Relaxed surfaces of Ti2Ge (P-62m)

Miller indices refer to the conventional cell with roughly a = 7.0 Å, c = 3.5 Å. A slab's termination, or an adsorbate's site, needn't be the most stable one. Unless it was free, the lattice is the bulk crystal's, which may come from another functional.

A (0001) slab (9 Ge and 18 Ti atoms), relaxed in RPBE with the first 14 atoms held:
27
Lattice="7.0201 0 0 -3.5101 6.0796 0 0 0 23.5845" pbc="T T F"
Ti 1.903 0 6.092
Ti -0.951 1.648 6.092
Ge 3.51 2.027 6.143
Ge 0 4.053 6.143
Ti 2.559 4.432 6.092
Ge 0 0 7.811
Ti 4.185 0 7.897
Ti 1.418 2.456 7.897
Ti -2.092 3.624 7.897
Ti 1.82 0 9.654
Ti -0.91 1.576 9.654
Ge 3.51 2.027 9.654
Ge 0 4.053 9.654
Ti 2.6 4.504 9.654
Ge 0 0 11.414
Ti 4.205 0 11.422
Ti 1.407 2.438 11.422
Ti -2.103 3.642 11.422
Ti 1.783 0 13.233
Ti -0.892 1.544 13.233
Ge 3.51 2.027 13.201
Ge 0 4.053 13.201
Ti 2.618 4.535 13.233
Ti 4.283 0 14.688
Ti 1.369 2.371 14.688
Ti -2.141 3.709 14.688
Ge 0 0 15.234

A (0001) slab (9 Ge and 18 Ti atoms), relaxed in RPBE with the first 13 atoms held:
27
Lattice="7.0201 0 0 -3.5101 6.0796 0 0 0 23.5845" pbc="T T F"
Ge 0 0 5.838
Ti 4.282 0 6.388
Ti 1.369 2.372 6.388
Ti -2.141 3.708 6.388
Ti 1.782 0 7.84
Ti -0.891 1.544 7.84
Ti 2.619 4.536 7.84
Ge 3.51 2.027 7.873
Ge 0 4.053 7.873
Ge 0 0 9.654
Ti 4.194 0 9.654
Ti 1.413 2.447 9.654
Ti -2.097 3.632 9.654
Ti 1.796 0 11.446
Ti -0.898 1.555 11.446
Ge 3.51 2.027 11.383
Ge 0 4.053 11.383
Ti 2.612 4.524 11.446
Ti 4.183 0 13.178
Ti 1.419 2.457 13.178
Ti -2.091 3.623 13.178
Ge 0 0 13.298
Ge 3.51 2.027 14.926
Ge 0 4.053 14.926
Ti 1.914 0 14.994
Ti -0.957 1.658 14.994
Ti 2.553 4.422 14.994

A (0001) slab with O added as an adsorbate (9 Ge, 1 O and 18 Ti atoms), relaxed in RPBE with the first 13 atoms held:
28
Lattice="7.0201 0 0 -3.5101 6.0796 0 0 0 23.5845" pbc="T T F"
Ge 0 0 5.838
Ti 4.282 0 6.388
Ti 1.369 2.372 6.388
Ti -2.141 3.708 6.388
Ti 1.782 0 7.84
Ti -0.891 1.544 7.84
Ti 2.619 4.536 7.84
Ge 3.51 2.027 7.873
Ge 0 4.053 7.873
Ge 0 0 9.654
Ti 4.194 0 9.654
Ti 1.413 2.447 9.654
Ti -2.097 3.632 9.654
Ti 1.823 0 11.425
Ti -0.911 1.579 11.425
Ge 3.51 2.027 11.424
Ge 0 4.053 11.424
Ti 2.599 4.501 11.425
Ge 0 -0.001 13.185
Ti 1.395 2.417 13.208
Ti -2.115 3.663 13.207
Ti 0.719 6.079 13.207
Ge 3.51 2.026 14.922
Ge 0 4.053 14.923
Ti 1.77 0 15.105
Ti -0.885 1.533 15.104
Ti 2.625 4.546 15.105
O 0 0 16.032

A (0001) slab with O added as an adsorbate (9 Ge, 1 O and 18 Ti atoms), relaxed in RPBE with the first 14 atoms held:
28
Lattice="7.0201 0 0 -3.5101 6.0796 0 0 0 23.5845" pbc="T T F"
Ti 1.903 0 6.092
Ti -0.951 1.648 6.092
Ge 3.51 2.027 6.143
Ge 0 4.053 6.143
Ti 2.559 4.432 6.092
Ge 0 0 7.811
Ti 4.185 0 7.897
Ti 1.418 2.456 7.897
Ti -2.092 3.624 7.897
Ti 1.82 0 9.654
Ti -0.91 1.576 9.654
Ge 3.51 2.027 9.654
Ge 0 4.053 9.654
Ti 2.6 4.504 9.654
Ge 0 0 11.44
Ti 1.341 2.481 11.423
Ti -2.032 3.678 11.423
Ti 0.691 6.001 11.423
Ge 3.51 2.027 12.885
Ti 1.792 0.002 13.261
Ti 6.122 1.551 13.261
Ti 2.616 4.527 13.261
Ge 0 4.053 13.582
Ti 4.192 0.411 14.894
Ti 1.77 2.243 14.894
Ti 4.568 3.425 14.894
Ge 0 0 15.203
O 3.51 2.027 15.828
